Relaxed crystal structures

PH2F3 (Cmc21), relaxed in r2SCAN+D4:
{"group": "Cmc2_1", "cell": {"a": 5.496, "b": 8.072, "c": 6.022}, "sites": [["P", "4a", 0, 0.1838, 0], ["H", "8b", 0.225, 0.109, 0.0221], ["F", "4a", 0, 0.1383, 0.733], ["F", "4a", 0, 0.2288, 0.2655], ["F", "4a", 0, 0.3721, 0.9409]]}

PH4Br (P4/nmm), relaxed in r2SCAN+D4:
{"group": "P4/nmm", "origin": 1, "cell": {"a": 5.939, "c": 4.366}, "sites": [["P", "2a", 0, 0, 0], ["Br", "2c", 0, 0.5, 0.3842], ["H", "8i", 0, 0.1913, 0.8114]]}

PH3F2 (P63/mmc), relaxed in r2SCAN+D4:
{"group": "P6_3/mmc", "cell": {"a": 4.938, "c": 6.149}, "sites": [["P", "2c", "1/3", "2/3", 0.25], ["H", "6h", 0.1712, 0.3424, 0.25], ["F", "4f", "1/3", "2/3", 0.5221]]}

PH4F (R3m), relaxed in r2SCAN+D4:
{"group": "R3m", "cell": {"a": 6.197, "c": 6.059}, "sites": [["P", "3a", 0, 0, 0], ["F", "3a", 0, 0, 0.702], ["H", "3a", 0, 0, 0.2382], ["H", "9b", 0.8701, 0.1299, 0.9831]]}

PH5F4 (Cm), relaxed in r2SCAN+D4:
{"group": "Im", "cell": {"a": 4.147, "b": 9.007, "c": 5.477, "beta": 94.4}, "sites": [["P", "2a", 0, 0, 0], ["F", "2a", 0.2293, 0, 0.2484], ["F", "2a", -0.2657, 0, 0.6928], ["H", "2a", 0.2437, 0, 0.8414], ["H", "4b", 0.8336, 0.13, 1.0392], ["F", "4b", -0.165, 0.2274, 0.4511], ["H", "4b", -0.213, 0.1407, 0.5423]]}

BPH3F5 (R3m), relaxed in r2SCAN+D4:
{"group": "R3m", "cell": {"a": 6.794, "c": 8.262}, "sites": [["P", "3a", 0, 0, 0], ["F", "3a", 0, 0, 0.1892], ["F", "3a", 0, 0, 0.732], ["B", "3a", 0, 0, 0.5574], ["F", "9b", 0.112, 0.888, 0.5047], ["H", "9b", 0.1148, 0.8852, 0.9642]]}

BPH3F5 (Cm), relaxed in r2SCAN+D4:
{"group": "Cm", "cell": {"a": 6.171, "b": 6.815, "c": 5.072, "beta": 91.92}, "sites": [["B", "2a", 0, 0, 0], ["P", "2a", 0.4623, 0, 0.3797], ["H", "2a", 0.4874, 0, 0.11], ["H", "4b", 0.3863, 0.172, 0.4887], ["F", "2a", 0.1286, 0, 0.2499], ["F", "2a", 0.1402, 0, 0.795], ["F", "2a", 0.7034, 0, 0.4892], ["F", "4b", 0.3726, 0.3327, 0.0016]]}

BPH3F5 (P1), relaxed in r2SCAN+D4:
{"group": "P1", "cell": {"a": 4.55, "b": 4.663, "c": 5.07, "alpha": 87.66, "beta": 94.77, "gamma": 95.77}, "sites": [["B", "1a", 0, 0, 0], ["P", "1a", 0.4945, 0.4282, 0.3812], ["H", "1a", 0.5162, 0.4517, 0.1107], ["H", "1a", 0.2565, 0.5426, 0.4759], ["H", "1a", 0.5684, 0.1712, 0.5036], ["F", "1a", 0.1195, 0.1333, 0.2492], ["F", "1a", 0.1167, 0.1619, 0.7935], ["F", "1a", 0.7582, 0.6447, 0.4905], ["F", "1a", 0.6944, 0.0033, 0.9918], ["F", "1a", 0.0769, 0.7205, 0.011]]}

BPH3F5 (P1), relaxed in r2SCAN+D4:
{"group": "P1", "cell": {"a": 4.707, "b": 6.954, "c": 6.664, "alpha": 86.38, "beta": 93.73, "gamma": 87.1}, "sites": [["B", "1a", 0, 0, 0], ["F", "1a", 0.046, 0.1865, 0.8971], ["F", "1a", 0.1067, 0.8576, 0.8848], ["F", "1a", 0.707, 0.9906, 0.0099], ["F", "1a", 0.1383, 0.9961, 0.1897], ["P", "1a", 0.3876, 0.3906, 0.9604], ["F", "1a", 0.6187, 0.54, 0.9986], ["H", "1a", 0.4858, 0.298, 0.7984], ["H", "1a", 0.1403, 0.5046, 0.9165], ["H", "1a", 0.4009, 0.2764, 0.1392], ["B", "1a", 0.1262, 0.4952, 0.4527], ["F", "1a", 0.2785, 0.6203, 0.5864], ["F", "1a", 0.1379, 0.5767, 0.2582], ["F", "1a", 0.8498, 0.4931, 0.5104], ["F", "1a", 0.2623, 0.3139, 0.4756], ["P", "1a", 0.5422, 0.8774, 0.5262], ["F", "1a", 0.7349, 0.0508, 0.4958], ["H", "1a", 0.5554, 0.7851, 0.3485], ["H", "1a", 0.2784, 0.9637, 0.5568], ["H", "1a", 0.6741, 0.7773, 0.6961]]}

BPH3F5 (P21/m), relaxed in r2SCAN+D4:
{"group": "P2_1/m", "cell": {"a": 4.518, "b": 6.592, "c": 7.151, "beta": 91.59}, "sites": [["B", "2e", 0.2369, 0.25, 0.3297], ["P", "2e", 0.0685, 0.25, 0.7833], ["H", "2e", 0.8685, 0.25, 0.633], ["H", "4f", 0.239, 0.0748, 0.7978], ["F", "2e", 0.3614, 0.25, 0.5156], ["F", "2e", 0.8796, 0.25, 0.9615], ["F", "2e", 0.93, 0.25, 0.3433], ["F", "4f", 0.328, 0.0768, 0.2353]]}

C3H3PN2 (Cm), relaxed in r2SCAN+D4:
{"group": "Cm", "cell": {"a": 7.694, "b": 9.423, "c": 5.933, "beta": 145.62}, "sites": [["P", "2a", 0, 0, 0], ["C", "4b", 0.1753, 0.1386, 0.0264], ["N", "4b", 0.2598, 0.2317, 1.0061], ["C", "2a", 0.2418, 0, 0.5107], ["H", "2a", 0.4855, 0, 0.732], ["H", "4b", 0.1806, 0.0946, 0.54]]}

BPH2F6 (P21/m), relaxed in r2SCAN+D4:
{"group": "P2_1/m", "cell": {"a": 5.305, "b": 5.324, "c": 8.149, "beta": 91.89}, "sites": [["B", "2e", 0.28, 0.25, 0.2552], ["P", "2e", 0.1962, 0.25, 0.802], ["F", "2e", 0.9509, 0.25, 0.8942], ["H", "4f", 0.3225, 0.0286, 0.8352], ["F", "2e", 0.119, 0.25, 0.6216], ["F", "2e", 1.3795, 0.25, 1.0909], ["F", "2e", 0.015, 0.25, 0.2375], ["F", "4f", 0.3629, 0.0342, 0.333]]}

BPH3F5 (P-1), relaxed in r2SCAN+D4:
{"group": "P-1", "cell": {"a": 5.463, "b": 5.654, "c": 7.214, "alpha": 91.96, "beta": 102.46, "gamma": 81.01}, "sites": [["P", "2i", 0.2618, 0.2427, 0.257], ["F", "2i", 0.4229, 0.2456, 0.4623], ["F", "2i", 0.0265, 0.2447, 0.9529], ["B", "2i", 0.1557, 0.2046, 0.7966], ["F", "2i", 0.3386, 0.3544, 0.8227], ["F", "2i", 0.9736, 0.2566, 0.6311], ["F", "2i", 0.266, 0.965, 0.8013], ["H", "2i", 0.363, 0.3964, 0.1591], ["H", "2i", 1.0155, 0.3218, 0.2763], ["H", "2i", 0.297, 1.0047, 0.2019]]}
